Relaxed structures: FeSn2 with Cu on 2 of 8 Fe sites and Sb on 6 of 16 Sn sites

The cell and atoms relaxed within their starting symmetry. The learned potential PET-MAD chose the sites of any additives.

The crystal (Cu2Fe6Sb6Sn10), relaxed in r2SCAN:
{"group": "C2", "cell": {"a": 14.345, "b": 9.475, "c": 9.427, "beta": 130.91}, "sites": [["Cu", "2a", 0, 0.8766, 0], ["Cu", "2b", 0, 0.882, 0.5], ["Fe", "2a", 0, 0.374, 0], ["Fe", "2b", 0, 0.3797, 0.5], ["Fe", "4c", 0.247, 0.3769, 0.7472], ["Fe", "4c", 0.2481, 0.372, 0.2465], ["Sb", "4c", 0.1317, 0.6186, 0.7232], ["Sb", "4c", 0.1355, 0.9621, 0.8863], ["Sb", "4c", 0.1362, 0.787, 0.3855], ["Sn", "4c", 0.1204, 0.2834, 0.8701], ["Sn", "4c", 0.1234, 0.4653, 0.371], ["Sn", "4c", 0.1264, 0.1276, 0.2174], ["Sn", "4c", 0.1275, 0.1289, 0.5407], ["Sn", "4c", 0.129, 0.6221, 0.0438]]}
